Relaxed surfaces of LiIrMo3O8 (P63mc)

Miller indices refer to the conventional cell with roughly a = 5.8 Å, c = 9.9 Å. A slab's termination, or an adsorbate's site, needn't be the most stable one. Unless it was free, the lattice is the bulk crystal's, which may come from another functional.

A (0001) slab (4 Ir, 4 Li, 12 Mo and 32 O atoms), relaxed in r2SCAN+U with the first 24 atoms held:
52
Lattice="5.7325 0 0 -2.8662 4.9645 0 0 0 33.7777" pbc="T T F"
O 0 0 12.836
O 2.866 0.148 13.039
O 1.561 2.408 13.039
O 4.171 2.408 13.039
Mo 1.267 0.732 14.243
Mo 4.465 0.732 14.243
Mo 2.866 3.501 14.243
O 2.866 1.655 15.253
O 0 1.734 15.361
O -1.365 4.098 15.361
O 1.365 4.098 15.361
Ir 0 3.31 16.594
Li 2.866 1.655 17.183
O 0 0 17.783
O -1.305 2.556 17.986
O 1.305 2.556 17.986
O 0 4.817 17.986
Mo 0 1.463 19.189
Mo -1.599 4.233 19.189
Mo 1.599 4.233 19.189
O 0 3.31 20.2
O 1.501 0.867 20.307
O 4.231 0.867 20.307
O 2.866 3.231 20.307
Li 2.865 1.663 7.565
O 2.864 4.729 7.951
O -1.347 2.415 8.347
O 1.341 2.416 8.343
O -0.003 4.845 8.25
Mo -0.002 1.354 9.348
Mo -1.475 4.128 9.288
Mo 1.481 4.122 9.297
O -0.001 3.181 10.393
O 1.488 0.749 10.493
O 4.241 0.747 10.493
O 2.863 3.273 10.465
Ir 2.866 1.626 11.637
Li -0.001 3.295 12.298
Ir 2.866 1.656 21.543
Li 0 3.354 22.14
O -0.002 0.152 22.761
O 1.563 2.442 22.892
O 4.169 2.442 22.893
O 2.864 0.194 22.965
Mo 2.867 3.534 24.06
Mo 1.26 0.811 24.204
Mo 4.47 0.812 24.206
O 2.867 1.733 25.109
O 1.312 4.034 25.14
O -1.313 4.042 25.151
Ir -0.002 2.716 25.638
O -0.014 0.903 25.956

A (10-10) slab (6 Ir, 6 Li, 18 Mo and 48 O atoms), relaxed in r2SCAN+U:
78
Lattice="5.7325 0 0 0 9.8933 0 0 0 29.4734" pbc="T T F"
O 0 6.815 6.746
O 2.866 5.662 7.51
O 1.494 3.022 8.126
O 4.239 3.022 8.126
Mo 1.35 6.894 8.062
Mo 4.382 6.894 8.062
Mo 0 2.272 8.753
O 2.866 8.018 8.845
Ir 2.866 4.226 8.921
O 0 8.057 9.011
Li 2.866 0.037 9.177
O 1.556 5.684 9.643
O 4.176 5.684 9.643
O 1.296 0.76 9.874
O 4.437 0.76 9.874
O 2.866 3.019 10.526
Li 0 4.893 10.598
Ir 0 9.274 10.582
O 0 2.967 10.675
Mo 2.866 6.899 10.775
O 1.366 8.021 11.378
O 4.367 8.021 11.378
Mo 1.6 1.91 11.541
Mo 4.133 1.91 11.541
O 0 0.714 12.14
O 2.866 5.493 12.228
O 2.866 0.511 12.281
O 0 5.686 12.392
Mo 1.598 6.896 12.969
Mo 4.134 6.896 12.969
O 1.369 3.05 13.133
O 4.363 3.05 13.133
Mo 2.866 1.936 13.736
Ir 0 4.289 13.904
O 0 7.9 13.883
Li 0 9.83 13.931
O 2.866 8.009 13.981
O 1.313 5.689 14.63
O 4.419 5.689 14.63
O 1.553 0.742 14.844
O 4.179 0.742 14.844
O 0 3.062 15.492
Li 2.866 4.883 15.543
O 2.866 2.953 15.591
Ir 2.866 9.236 15.569
Mo 0 6.882 15.737
O 1.497 7.997 16.34
O 4.236 7.997 16.34
Mo 1.268 1.95 16.504
Mo 4.464 1.95 16.504
O 2.866 0.739 17.082
O 0 0.547 17.245
O 0 5.458 17.192
O 2.866 5.661 17.334
Mo 1.266 6.857 17.932
Mo 4.466 6.857 17.932
O 1.5 3.074 18.095
O 4.232 3.074 18.095
Mo 0 1.953 18.698
O 2.866 7.914 18.799
Ir 2.866 4.327 18.891
O 0 7.966 18.947
Li 2.866 9.839 18.876
O 1.57 5.707 19.599
O 4.162 5.707 19.599
O 1.31 0.737 19.83
O 4.422 0.737 19.83
Li 0 4.983 20.297
O 2.866 3.11 20.462
O 0 3.071 20.629
Ir 0 9.173 20.552
Mo 2.866 7.218 20.721
O 1.372 7.968 21.347
O 4.36 7.968 21.347
Mo 1.516 1.948 21.412
Mo 4.216 1.948 21.412
O 0 0.716 21.963
O 2.866 1.868 22.728

A (11-20) slab (8 Ir, 8 Li, 24 Mo and 64 O atoms), relaxed in r2SCAN+U:
104
Lattice="9.8933 0 0 0 9.9289 0 0 0 26.1816" pbc="T T F"
O 2.944 0.63 7.163
O 7.89 9.299 7.163
O 0.174 1.865 7.659
O 5.121 8.064 7.659
Mo 8.832 0.378 8.368
O 7.591 1.977 8.363
O 2.644 7.952 8.363
Mo 3.885 9.551 8.368
Mo 1.961 1.334 8.748
Mo 6.908 8.595 8.748
O 5.643 0.282 8.764
O 0.696 9.647 8.764
O 2.828 3.002 8.873
O 7.775 6.926 8.873
Ir 9.123 3.078 8.959
O 0.524 4.589 9.034
O 5.47 5.34 9.034
Ir 4.176 6.851 8.959
Li 4.676 3.587 9.064
Li 9.622 6.342 9.064
Mo 7.022 1.002 10.02
Mo 2.076 8.927 10.02
O 3.365 0.632 10.141
O 0.68 2.364 10.142
O 5.627 7.564 10.142
O 8.312 9.297 10.141
O 7.958 4.214 10.163
O 3.011 5.715 10.163
O 5.678 2.565 10.379
Mo 1.851 4.127 10.366
Mo 6.798 5.802 10.366
O 0.731 7.364 10.379
O 5.852 0.208 11.576
Ir 4.361 1.611 11.625
O 3.015 3.097 11.619
O 7.962 6.831 11.619
Ir 9.308 8.318 11.625
O 0.905 9.721 11.576
Li 9.874 1.533 11.745
O 7.941 1.78 11.651
Mo 6.886 3.641 11.705
O 0.528 4.86 11.739
O 5.475 5.069 11.739
Mo 1.94 6.288 11.705
O 2.994 8.149 11.651
Li 4.927 8.396 11.745
O 5.678 2.489 12.944
Mo 1.981 4.123 12.941
Mo 6.928 5.806 12.941
O 0.732 7.44 12.944
O 3.116 0.741 12.993
O 8.063 9.188 12.993
Mo 6.928 0.842 13.24
O 0.732 2.475 13.238
O 8.063 4.223 13.189
O 3.116 5.706 13.189
O 5.678 7.454 13.238
Mo 1.981 9.087 13.24
O 5.475 0.105 14.442
Li 4.927 3.431 14.436
Li 9.874 6.498 14.436
O 0.528 9.824 14.442
Mo 1.94 1.324 14.477
O 2.994 3.185 14.53
O 7.941 6.744 14.53
Mo 6.886 8.605 14.477
O 7.962 1.867 14.563
Ir 9.308 3.353 14.557
O 0.905 4.756 14.606
O 5.852 5.173 14.606
Ir 4.361 6.576 14.557
O 3.015 8.062 14.563
Mo 6.798 0.837 15.815
O 0.731 2.4 15.802
O 5.678 7.529 15.802
Mo 1.851 9.092 15.815
O 3.011 0.75 16.019
O 5.627 2.6 16.04
O 8.312 4.332 16.041
O 3.365 5.597 16.041
O 0.68 7.329 16.04
O 7.958 9.179 16.019
Mo 2.076 3.962 16.162
Mo 7.022 5.967 16.162
O 5.47 0.375 17.148
Li 9.622 1.378 17.118
Li 4.676 8.551 17.118
O 0.524 9.554 17.148
Ir 4.176 1.887 17.222
Ir 9.123 8.042 17.222
O 7.775 1.962 17.308
O 2.828 7.967 17.308
Mo 6.908 3.63 17.433
O 0.696 4.682 17.418
O 5.643 5.247 17.418
Mo 1.961 6.299 17.433
O 2.644 2.988 17.819
Mo 3.885 4.587 17.814
Mo 8.832 5.342 17.814
O 7.591 6.941 17.819
O 5.121 3.099 18.522
O 0.174 6.829 18.522
O 7.89 4.335 19.018
O 2.944 5.594 19.018

A (10-12) slab (8 Ir, 8 Li, 24 Mo and 64 O atoms), relaxed in r2SCAN+U with the first 39 atoms held:
104
Lattice="5.7325 0 0 0 14.0165 0 0 0 28.1407" pbc="T T F"
O 0 6.755 11.374
Li 0 2.282 11.574
O 1.501 13.281 12.007
O 4.231 13.281 12.007
Ir 2.866 0.694 12.325
Mo 1.267 11.36 12.343
Mo 4.465 11.36 12.343
Li 0 8.118 12.742
O 1.561 9.323 12.674
O 4.171 9.323 12.674
O 1.561 2.21 12.778
O 4.171 2.21 12.778
Mo 2.866 3.834 12.859
O 1.365 5.045 13.231
O 4.368 5.045 13.231
O 2.866 11.419 13.711
O 0 11.439 13.842
O 0 0.361 14.335
O 2.866 7.369 14.335
Mo 2.866 9.398 14.298
O 2.866 0.609 14.374
O 0 7.407 14.583
Ir 0 5.358 14.661
Mo 1.267 1.871 14.815
Mo 4.465 1.871 14.815
O 2.866 3.239 14.879
O 0 3.371 14.899
Li 2.866 12.782 15.078
O 1.365 9.765 15.511
O 4.368 9.765 15.511
Mo 1.599 7.843 15.847
Mo 4.133 7.843 15.847
Ir 0 11.194 15.829
Li 2.866 4.601 16.246
O 1.305 5.806 16.178
O 4.427 5.806 16.178
O 1.305 12.709 16.283
O 4.427 12.709 16.283
Mo 0 0.317 16.363
O 2.866 7.727 7.234
O 2.866 0.148 7.251
O 0 7.382 7.252
O 0 0.221 7.397
O 0 10.242 7.675
Ir 0 12.238 7.651
Mo 1.339 8.799 7.908
Mo 4.393 8.799 7.908
O 1.355 2.639 7.991
O 4.377 2.639 7.991
Li 2.866 5.998 8.037
O 2.866 10.098 7.995
Ir 0 4.074 8.49
Mo 1.587 0.708 8.596
Mo 4.145 0.708 8.596
Mo 2.866 2.789 9.157
O 1.309 5.59 9.198
O 4.424 5.59 9.198
Li 2.866 11.546 9.218
O 1.327 12.784 9.166
O 4.405 12.784 9.166
Mo 0 7.197 9.299
O 1.478 8.5 9.765
O 4.254 8.5 9.765
O 0 0.879 9.975
O 2.866 1.045 10.24
O 2.866 3.789 10.834
O 0 10.885 10.827
Mo 0 12.902 10.785
O 0 4.16 11.07
O 2.866 10.9 11.085
Ir 2.866 8.851 11.176
Mo 1.553 5.365 11.294
Mo 4.18 5.365 11.294
O 2.866 6.853 11.369
O 1.494 1.53 16.737
O 4.238 1.53 16.737
O 0 7.893 17.225
O 2.866 7.853 17.338
Mo 0 5.909 17.831
O 2.866 10.832 17.783
O 0 11.076 17.849
O 0 3.972 17.868
O 2.866 3.89 18.121
Ir 2.866 1.859 18.156
Mo 1.602 12.333 18.358
Mo 4.131 12.333 18.358
O 0 13.735 18.375
O 2.866 13.846 18.436
Li 0 9.265 18.802
O 1.463 6.247 18.942
O 4.27 6.247 18.942
Ir 2.866 7.698 19.246
O 1.456 2.33 19.483
O 4.276 2.33 19.483
Mo 1.29 4.191 19.537
Mo 4.443 4.191 19.537
Li 0 1.081 19.684
O 1.647 9.117 19.757
O 4.085 9.117 19.757
Mo 2.866 10.726 19.77
O 1.431 11.963 20.211
O 4.302 11.963 20.211
O 2.866 4.591 20.603
O 0 4.183 20.971
